Relaxed structures: R-3m GeSb2Te4(0001) on Pca21 HfO2(100)

5 cells of GeSb2Te4(0001) on 3 of HfO2(100), with [10-10] along [011]; the film is strained by +0.1% and −3.7% in the plane and +2.0% along its normal. The learned potential PET-MAD placed the film on the substrate, for up to three pairs of terminations. DFT then relaxed up to 6 Å on each side of the interface, with the rest of the substrate held and the rest of the film rigid, and the same atoms of each slab alone.

The interface (10 Ge, 42 Hf, 84 O, 20 Sb and 40 Te atoms), relaxed in r2SCAN+rVV10:
196
Lattice="5.0147 5.0371 0 -10.0294 5.0371 0 0 0 60.48" pbc="T T F"
O -5 3.817 7.529
O 0.015 3.817 7.529
O -5 8.854 7.529
O -7.566 6.164 7.714
O -2.552 6.164 7.714
O 2.463 6.164 7.714
Hf -3.812 2.534 8.463
Hf 1.203 2.534 8.463
Hf -3.812 7.571 8.463
Hf -6.237 4.989 8.644
Hf -1.223 4.989 8.644
Hf 3.792 4.989 8.644
O -2.295 3.434 9.331
O 2.72 3.434 9.331
O -2.295 8.472 9.331
O 0.083 1.286 9.579
O -4.932 6.323 9.579
O 0.083 6.323 9.579
O -4.905 3.794 10.118
O 0.11 3.794 10.118
O -4.905 8.831 10.118
O -7.291 5.881 10.457
O -2.277 5.881 10.457
O 2.738 5.881 10.457
Hf -1.196 2.518 11.053
Hf -6.211 7.554 11.053
Hf -1.196 7.554 11.053
Hf -8.851 5.009 11.378
Hf -3.836 5.009 11.378
Hf 1.179 5.009 11.378
O -2.835 3.27 11.95
O 2.18 3.27 11.95
O -2.835 8.307 11.95
O -0.183 1.26 12.37
O -5.198 6.297 12.37
O -0.183 6.297 12.37
O -5.206 3.772 12.677
O -0.191 3.772 12.677
O -5.206 8.809 12.677
O -7.884 5.731 13.165
O -2.869 5.731 13.165
O 2.146 5.731 13.165
Hf -3.849 2.522 13.683
Hf 1.165 2.522 13.683
Hf -3.849 7.559 13.683
Hf -6.18 5.04 14.024
Hf -1.165 5.04 14.024
Hf 3.849 5.04 14.024
O -2.146 3.213 14.542
O 2.869 3.213 14.542
O -2.146 8.25 14.542
O 0.203 1.261 15.08
O -4.812 6.298 15.08
O 0.203 6.298 15.08
O -4.812 3.779 15.239
O 0.203 3.779 15.239
O -4.812 8.816 15.239
O -7.16 5.731 15.776
O -2.146 5.731 15.776
O 2.869 5.731 15.776
Hf -1.165 2.522 16.294
Hf -6.18 7.559 16.294
Hf -1.165 7.559 16.294
Hf -8.864 5.04 16.635
Hf -3.849 5.04 16.635
Hf 1.165 5.04 16.635
O -2.869 3.213 17.154
O 2.146 3.213 17.154
O -2.869 8.25 17.154
O -0.203 1.261 17.691
O -5.218 6.298 17.691
O -0.203 6.298 17.691
O -5.218 3.779 17.85
O -0.203 3.779 17.85
O -5.218 8.816 17.85
O -7.884 5.731 18.387
O -2.869 5.731 18.387
O 2.146 5.731 18.387
Hf -3.849 2.522 18.906
Hf 1.165 2.522 18.906
Hf -3.849 7.559 18.906
Hf -6.18 5.04 19.247
Hf -1.165 5.04 19.247
Hf 3.849 5.04 19.247
O -2.146 3.213 19.765
O 2.869 3.213 19.765
O -2.146 8.25 19.765
O 0.2 1.253 20.257
O -4.816 6.289 20.256
O 0.197 6.291 20.254
O -4.833 3.781 20.557
O 0.184 3.783 20.552
O -4.837 8.818 20.561
O -7.185 5.774 20.984
O -2.168 5.775 20.986
O 2.846 5.782 20.985
Hf -1.18 2.5 21.55
Hf -6.201 7.529 21.546
Hf -1.183 7.534 21.548
Hf -8.84 5.044 21.877
Hf -3.82 5.043 21.876
Hf 1.198 5.046 21.87
O -2.775 3.329 22.45
O 2.244 3.338 22.437
O -2.777 8.367 22.445
O -0.121 1.276 22.812
O -5.123 6.323 22.813
O -0.107 6.321 22.807
O -5.122 3.822 23.344
O -0.105 3.815 23.327
O -5.108 8.865 23.369
O -7.73 5.946 23.584
O -2.714 5.937 23.595
O 2.295 5.935 23.612
Hf 1.23 2.487 24.249
Hf -3.809 2.469 24.254
Hf -3.777 7.521 24.255
Hf -1.206 5.045 24.479
Hf -6.212 5.088 24.48
Hf 3.823 5.08 24.506
O -2.478 3.626 25.185
O 2.559 3.624 25.176
O -2.448 8.681 25.183
O 0.013 1.363 25.392
O -5.01 6.375 25.391
O -0.027 6.351 25.386
Te -0.193 4.008 27.906
Te -7.219 6.008 27.922
Te -4.239 3.044 27.965
Te 3.808 4.994 27.959
Te -3.164 6.988 27.968
Sb 2.139 3.317 29.65
Sb -1.871 2.337 29.658
Sb -4.876 5.34 29.669
Sb -0.864 6.344 29.655
Sb -3.848 9.362 29.675
Te 0.413 1.581 31.705
Te -6.606 3.598 31.714
Te -2.589 4.606 31.71
Te 1.443 5.609 31.716
Te -5.612 7.648 31.723
Ge -4.286 2.895 33.408
Ge -0.274 3.903 33.408
Ge 3.737 4.91 33.408
Ge -7.295 5.918 33.408
Ge -3.283 6.925 33.408
Te -1.951 2.216 35.125
Te 2.061 3.223 35.125
Te -4.96 5.238 35.125
Te -0.948 6.245 35.125
Te -3.957 9.268 35.125
Sb 0.385 1.536 37.169
Sb -6.636 3.551 37.169
Sb -2.624 4.559 37.169
Sb 1.387 5.566 37.169
Sb -5.633 7.581 37.169
Te -4.306 2.866 38.9
Te -0.294 3.874 38.9
Te 3.718 4.881 38.9
Te -7.314 5.889 38.9
Te -3.303 6.896 38.9
Te -1.915 2.258 41.933
Te 2.096 3.266 41.933
Te -4.924 5.281 41.933
Te -0.912 6.288 41.933
Te -3.921 9.31 41.933
Sb 0.409 1.571 43.666
Sb -6.611 3.586 43.666
Sb -2.599 4.593 43.666
Sb 1.412 5.601 43.666
Sb -5.608 7.615 43.666
Te -4.277 2.907 45.711
Te -0.266 3.914 45.711
Te 3.746 4.922 45.711
Te -7.286 5.929 45.711
Te -3.274 6.937 45.711
Ge -1.946 2.224 47.432
Ge 2.066 3.231 47.432
Ge -4.955 5.246 47.432
Ge -0.943 6.253 47.432
Ge -3.952 9.276 47.432
Te 0.366 1.519 49.116
Te -6.654 3.534 49.116
Te -2.643 4.542 49.116
Te 1.369 5.549 49.116
Te -5.651 7.564 49.116
Sb -4.332 2.832 51.166
Sb -0.32 3.839 51.166
Sb 3.692 4.846 51.166
Sb -7.341 5.854 51.166
Sb -3.329 6.861 51.166
Te -2.014 2.134 52.896
Te 1.998 3.141 52.896
Te -5.023 5.156 52.896
Te -1.011 6.164 52.896
Te -4.02 9.186 52.896

The strained slab of R-3m GeSb2Te4(0001) alone (10 Ge, 20 Sb and 40 Te atoms), relaxed in r2SCAN+rVV10:
70
Lattice="5.0147 5.0371 0 -10.0294 5.0371 0 0 0 38.4" pbc="T T F"
Te -4.194 3.005 6.723
Te -0.183 4.013 6.723
Te 3.829 5.02 6.723
Te -7.203 6.028 6.723
Te -3.191 7.035 6.723
Sb -1.873 2.307 8.454
Sb 2.139 3.315 8.454
Sb -4.881 5.33 8.454
Sb -0.87 6.337 8.454
Sb -3.878 9.359 8.454
Te 0.442 1.609 10.504
Te -6.578 3.624 10.504
Te -2.567 4.631 10.504
Te 1.445 5.639 10.504
Te -5.575 7.653 10.504
Ge -4.27 2.91 12.189
Ge -0.258 3.917 12.189
Ge 3.753 4.925 12.189
Ge -7.279 5.932 12.189
Ge -3.267 6.94 12.189
Te -1.935 2.23 13.906
Te 2.077 3.238 13.906
Te -4.944 5.252 13.906
Te -0.932 6.26 13.906
Te -3.941 9.282 13.906
Sb 0.4 1.551 15.95
Sb -6.62 3.566 15.95
Sb -2.608 4.573 15.95
Sb 1.403 5.58 15.95
Sb -5.617 7.595 15.95
Te -4.29 2.881 17.682
Te -0.278 3.888 17.682
Te 3.734 4.896 17.682
Te -7.298 5.903 17.682
Te -3.287 6.911 17.682
Te -1.899 2.273 20.714
Te 2.112 3.28 20.714
Te -4.908 5.295 20.714
Te -0.896 6.303 20.714
Te -3.905 9.325 20.714
Sb 0.425 1.585 22.448
Sb -6.595 3.6 22.448
Sb -2.583 4.607 22.448
Sb 1.428 5.615 22.448
Sb -5.592 7.63 22.448
Te -4.261 2.922 24.492
Te -0.249 3.929 24.492
Te 3.762 4.936 24.492
Te -7.27 5.944 24.492
Te -3.258 6.951 24.492
Ge -1.93 2.238 26.213
Ge 2.082 3.246 26.213
Ge -4.939 5.261 26.213
Ge -0.927 6.268 26.213
Ge -3.936 9.29 26.213
Te 0.382 1.534 27.898
Te -6.638 3.549 27.898
Te -2.627 4.556 27.898
Te 1.385 5.564 27.898
Te -5.636 7.578 27.898
Sb -4.316 2.846 29.947
Sb -0.304 3.853 29.947
Sb 3.708 4.861 29.947
Sb -7.325 5.868 29.947
Sb -3.313 6.876 29.947
Te -1.998 2.148 31.677
Te 2.014 3.156 31.677
Te -5.007 5.171 31.677
Te -0.995 6.178 31.677
Te -4.004 9.2 31.677
